Relaxed point defects in ScZr2N2 (R-3m)

Each is one defect in a periodic cell, named by the atoms that it adds and removes. Nearby atoms may have rearranged, and its site needn't be the most stable one. Unless it was free, the lattice is the bulk crystal's, which may come from another functional.

One N vacancy (N23Sc12Zr24, net moment 3.6 μB), relaxed in r2SCAN:
59
Lattice="4.8728 -8.4399 0 1.6243 6.5643 7.8287 -9.7455 -5.6266 0" pbc="T T T"
Sc 1.616 -8.44 0.003
Sc -1.629 -2.82 0.003
N -4.866 -12.2 1.307
N -6.499 -9.379 1.309
N -3.252 -9.388 1.319
N -0.003 -9.381 1.313
N -8.126 -6.554 1.307
N -4.883 -6.562 1.319
N 1.636 -6.565 1.318
N -6.503 -3.754 1.306
N -3.253 -3.751 1.313
N 0.005 -3.741 1.318
N -1.617 -0.933 1.317
Zr -1.622 -10.303 2.542
Zr -8.113 -4.684 2.541
Zr -4.861 -4.693 2.542
Zr 1.607 -4.699 2.546
Zr -4.885 -10.31 2.569
Zr -6.498 -7.515 2.569
Zr -3.302 -7.533 2.63
Zr 0.044 -7.53 2.621
Zr 3.242 -7.501 2.563
Zr -1.627 -4.637 2.621
Zr -3.234 -1.867 2.575
Zr -0.002 -1.882 2.563
Zr -1.632 -2.819 5.233
Zr 1.632 -2.824 5.249
Zr -3.257 -0.004 5.233
Zr -1.629 2.826 5.249
Zr -3.246 -5.624 5.263
Zr 0.004 -5.624 5.253
Zr -4.866 -2.809 5.262
Zr 4.872 -2.814 5.258
Zr -6.493 0.001 5.263
Zr -0.003 -0.002 5.3
Zr 3.265 -0.013 5.256
Zr 1.621 2.834 5.256
N -1.627 -6.566 6.517
N -3.247 -3.749 6.519
N -0.002 -3.74 6.534
N 3.251 -3.75 6.522
N -4.87 -0.937 6.519
N 1.617 -0.931 6.541
N 4.872 -0.937 6.52
N -3.24 1.869 6.534
N 0.003 1.866 6.541
N 3.24 1.871 6.529
N 1.625 4.688 6.52
N -1.611 -0.93 6.553
Sc -4.865 -4.688 7.824
Sc -1.629 -4.69 7.819
Sc 1.629 -4.686 7.822
Sc -0.003 -1.953 7.789
Sc -6.492 -1.87 7.824
Sc -3.241 -1.871 7.827
Sc 6.496 -1.876 7.826
Sc -4.876 0.935 7.819
Sc -1.692 0.974 7.789
Sc 1.691 0.976 7.791
